Relaxed point defects in Hf3C2N (P-3m1)

Each is one defect in a periodic cell, named by the atoms that it adds and removes. Nearby atoms may have rearranged, and its site needn't be the most stable one. Unless it was free, the lattice is the bulk crystal's, which may come from another functional.

One interstitial Mg atom (C24Hf36MgN12), relaxed in r2SCAN with the lattice free:
73
Lattice="-3.2848 -5.6895 8.0148 -6.5697 0 -8.0148 3.2848 -5.6895 -8.0148" pbc="T T T"
N -3.283 -5.691 -12.184
Hf -3.28 -8.003 -10.729
Hf -5.287 -4.537 -10.729
Hf -1.282 -4.532 -10.729
Mg -3.283 -5.691 -10.259
C -4.93 -6.641 -9.428
C -1.636 -6.641 -9.428
C -3.283 -3.789 -9.428
Hf -4.931 -8.551 -8.009
Hf 0.018 -5.688 -8.009
Hf -4.936 -2.834 -8.009
Hf -3.283 -5.691 -7.803
C -4.921 -10.43 -6.639
C -6.55 -7.581 -6.633
C -3.279 -7.581 -6.62
C -0.013 -7.574 -6.633
C -4.923 -4.749 -6.62
C -1.648 -4.741 -6.62
C 1.64 -4.739 -6.639
C -6.569 -1.903 -6.639
C -3.287 -1.917 -6.633
Hf -6.576 -9.507 -5.406
Hf -3.243 -9.469 -5.418
Hf 1.668 -6.634 -5.406
Hf -6.575 -3.836 -5.418
Hf -0.031 -3.767 -5.418
Hf -4.942 -0.931 -5.406
Hf -4.946 -6.667 -5.345
Hf -1.606 -6.642 -5.345
Hf -3.297 -3.763 -5.345
N -4.879 -8.518 -4.013
N -1.606 -8.518 -4.013
N -6.57 -5.73 -4.013
N -3.283 -5.691 -3.981
N -0.037 -5.66 -4.013
N -4.933 -2.895 -4.013
N -1.674 -2.825 -4.013
Hf -1.559 -10.406 -2.634
Hf -6.574 -7.611 -2.622
Hf 0.025 -7.581 -2.622
Hf -3.224 -7.526 -2.618
Hf -8.229 -4.827 -2.634
Hf -4.902 -4.825 -2.618
Hf -1.724 -4.722 -2.618
Hf -3.301 -1.881 -2.622
Hf -0.062 -1.839 -2.634
C 0.028 -9.478 -1.369
C -8.219 -6.664 -1.369
C -4.921 -6.663 -1.367
C -1.622 -6.623 -1.367
C -3.307 -3.786 -1.367
C -1.659 -0.929 -1.369
C -3.205 -9.44 -1.347
C -6.569 -3.884 -1.347
C -0.076 -3.748 -1.347
Hf -4.923 -8.519 0.006
Hf -1.622 -8.525 0.006
Hf -6.568 -5.712 0.006
Hf -3.283 -5.691 0.019
Hf -0.014 -5.697 0.006
Hf -4.913 -2.856 0.006
Hf -1.659 -2.835 0.006
C -3.288 -7.58 1.371
C -1.645 -4.75 1.371
C -4.917 -4.742 1.371
Hf -1.65 -6.658 2.629
Hf -4.938 -6.622 2.629
Hf -3.263 -3.792 2.629
N -1.679 -8.515 3.999
N -6.532 -5.668 3.999
N -3.283 -5.691 4.014
N -1.64 -2.889 3.999
Hf -3.283 -5.691 8.01
